Relaxed surfaces of SnAu2Ag3 (R32)

Miller indices refer to the conventional cell with roughly a = 5.1 Å, c = 14.5 Å. A slab's termination, or an adsorbate's site, needn't be the most stable one. Unless it was free, the lattice is the bulk crystal's, which may come from another functional.

A (11-20) slab (9 Ag, 6 Au and 3 Sn atoms), relaxed in r2SCAN with the first 6 atoms held:
18
Lattice="5.6531 0 0 0.9968 7.5688 0 0 0 20.3933" pbc="T T F"
Au 4.876 1.261 9.765
Sn 3.325 3.784 9.765
Au 1.774 6.308 9.765
Ag 2.054 1.256 10.617
Ag 0.498 3.784 10.628
Ag 4.596 6.313 10.617
Sn 0 0 7.161
Au 4.083 2.565 7.318
Au 2.567 5.004 7.318
Ag 1.251 2.494 7.949
Ag 5.399 5.075 7.949
Ag 2.827 0 7.996
Sn 0 0 12.519
Au 4.128 2.52 12.48
Au 2.522 5.049 12.48
Ag 2.827 0 13.054
Ag 1.321 2.552 13.063
Ag 5.329 5.017 13.063

A (11-20) slab (9 Ag, 6 Au and 3 Sn atoms), relaxed in r2SCAN with the first 9 atoms held:
18
Lattice="5.6531 0 0 0.9968 7.5688 0 0 0 20.3933" pbc="T T F"
Ag 2.827 0 6.089
Ag 1.321 2.552 6.081
Ag 5.329 5.017 6.081
Sn 0 0 6.624
Au 4.128 2.52 6.663
Au 2.522 5.049 6.663
Ag 2.054 1.256 8.527
Ag 0.498 3.784 8.515
Ag 4.596 6.313 8.527
Sn 3.325 3.784 9.22
Au 4.895 1.195 9.254
Au 1.755 6.374 9.254
Ag 2.827 0 11.118
Ag 1.25 2.492 11.144
Ag 5.4 5.077 11.144
Au 4.085 2.561 11.673
Au 2.565 5.008 11.673
Sn 0 0 11.928

A (11-20) slab with CO2H added as an adsorbate (9 Ag, 6 Au, 1 C, 1 H, 2 O and 3 Sn atoms), relaxed in r2SCAN with the first 9 atoms held:
22
Lattice="5.6531 0 0 0.9968 7.5688 0 0 0 20.3933" pbc="T T F"
Ag 2.827 0 6.089
Ag 1.321 2.552 6.081
Ag 5.329 5.017 6.081
Sn 0 0 6.624
Au 4.128 2.52 6.663
Au 2.522 5.049 6.663
Ag 2.054 1.256 8.527
Ag 0.498 3.784 8.515
Ag 4.596 6.313 8.527
Au 4.913 1.157 9.172
Sn 3.302 3.834 9.262
Au 1.807 6.324 9.431
Ag 2.817 0.048 11.119
Ag 1.287 2.548 11.1
Ag 5.347 5.133 11.108
Au 4.14 2.57 11.61
Au 2.502 5.097 11.91
Sn 5.616 0.117 11.954
C 2.182 4.632 13.923
O 1.057 4.511 14.326
H 4.063 4.58 14.254
O 3.229 4.479 14.737

A (11-20) slab with CO2H added as an adsorbate (9 Ag, 6 Au, 1 C, 1 H, 2 O and 3 Sn atoms), relaxed in r2SCAN with the first 9 atoms held:
22
Lattice="5.6531 0 0 0.9968 7.5688 0 0 0 20.3933" pbc="T T F"
Sn 0 0 5.911
Au 4.083 2.565 6.068
Au 2.567 5.004 6.068
Ag 2.827 0 6.746
Ag 1.251 2.494 6.699
Ag 5.399 5.075 6.699
Au 4.876 1.261 8.515
Sn 3.325 3.784 8.515
Au 1.774 6.308 8.515
Ag 2.008 1.3 9.193
Ag 4.569 6.354 9.226
Ag 6.13 3.852 9.268
Sn 5.531 0.271 11.159
Au 4.084 2.708 11.173
Au 2.415 5.259 11.263
Ag 2.748 0.197 11.673
Ag 1.284 2.656 11.683
Ag 5.225 5.237 11.661
C 1.978 4.981 13.332
H 3.777 4.544 13.741
O 0.842 5.122 13.752
O 2.936 4.672 14.205

A (11-20) slab with CO2H added as an adsorbate (9 Ag, 6 Au, 1 C, 1 H, 2 O and 3 Sn atoms), relaxed in r2SCAN with the first 9 atoms held:
22
Lattice="5.6531 0 0 0.9968 7.5688 0 0 0 20.3933" pbc="T T F"
Sn 0 0 5.911
Au 4.083 2.565 6.068
Au 2.567 5.004 6.068
Ag 2.827 0 6.746
Ag 1.251 2.494 6.699
Ag 5.399 5.075 6.699
Au 4.876 1.261 8.515
Sn 3.325 3.784 8.515
Au 1.774 6.308 8.515
Ag 4.635 6.329 9.206
Ag 1.988 1.249 9.283
Ag 0.53 3.783 9.317
Au 4.242 2.464 11.075
Au 2.517 5.16 11.094
Ag 2.886 0.018 11.665
Ag 5.329 5.068 11.703
Ag 1.439 2.616 11.784
Sn 0.05 0.064 11.976
O 0.067 0.425 14.115
O 1.141 2.416 14.066
C 0.589 1.468 14.639
H 0.522 1.494 15.739

A (11-20) slab with CO2H added as an adsorbate (9 Ag, 6 Au, 1 C, 1 H, 2 O and 3 Sn atoms), relaxed in r2SCAN with the first 9 atoms held:
22
Lattice="5.6531 0 0 0.9968 7.5688 0 0 0 20.3933" pbc="T T F"
Ag 2.827 0 6.089
Ag 1.321 2.552 6.081
Ag 5.329 5.017 6.081
Sn 0 0 6.624
Au 4.128 2.52 6.663
Au 2.522 5.049 6.663
Ag 2.054 1.256 8.527
Ag 0.498 3.784 8.515
Ag 4.596 6.313 8.527
Au 1.788 6.333 9.122
Au 4.887 1.174 9.322
Sn 3.339 3.754 9.391
Ag 1.201 2.477 11.113
Ag 3.796 7.561 11.111
Ag 5.31 5.086 11.164
Au 2.433 5.072 11.718
Au 4.039 2.544 11.752
Sn 0.996 7.497 11.995
O 4.192 2.27 14.015
O 5.434 0.375 14.109
C 4.796 1.358 14.603
H 4.795 1.386 15.704

A (11-20) slab with CO2H added as an adsorbate (9 Ag, 6 Au, 1 C, 1 H, 2 O and 3 Sn atoms), relaxed in r2SCAN with the first 9 atoms held:
22
Lattice="5.6531 0 0 0.9968 7.5688 0 0 0 20.3933" pbc="T T F"
Sn 0 0 5.911
Au 4.083 2.565 6.068
Au 2.567 5.004 6.068
Ag 2.827 0 6.746
Ag 1.251 2.494 6.699
Ag 5.399 5.075 6.699
Au 4.876 1.261 8.515
Sn 3.325 3.784 8.515
Au 1.774 6.308 8.515
Ag 1.991 1.273 9.291
Ag 0.499 3.785 9.342
Ag 4.66 6.298 9.291
Au 4.105 2.517 11.057
Au 2.55 5.056 11.053
Sn 5.652 0.006 11.261
Ag 2.826 0.002 11.71
Ag 1.333 2.541 11.821
Ag 5.318 5.031 11.818
O 1.104 2.839 13.992
O 5.611 4.791 13.989
C 0.54 3.821 14.53
H 0.561 3.833 15.634

A (11-20) slab (9 Ag, 6 Au and 3 Sn atoms), relaxed in r2SCAN with the first 9 atoms held:
18
Lattice="5.6531 0 0 0.9968 7.5688 0 0 0 20.3933" pbc="T T F"
Sn 0 0 5.911
Au 4.083 2.565 6.068
Au 2.567 5.004 6.068
Ag 2.827 0 6.746
Ag 1.251 2.494 6.699
Ag 5.399 5.075 6.699
Au 4.876 1.261 8.515
Sn 3.325 3.784 8.515
Au 1.774 6.308 8.515
Ag 2.02 1.25 9.232
Ag 4.631 6.321 9.231
Ag 0.502 3.786 9.278
Au 4.147 2.543 11.182
Au 2.545 5.054 11.176
Sn 0.02 0.014 11.305
Ag 2.848 0.016 11.678
Ag 1.338 2.556 11.724
Ag 5.356 5.044 11.719
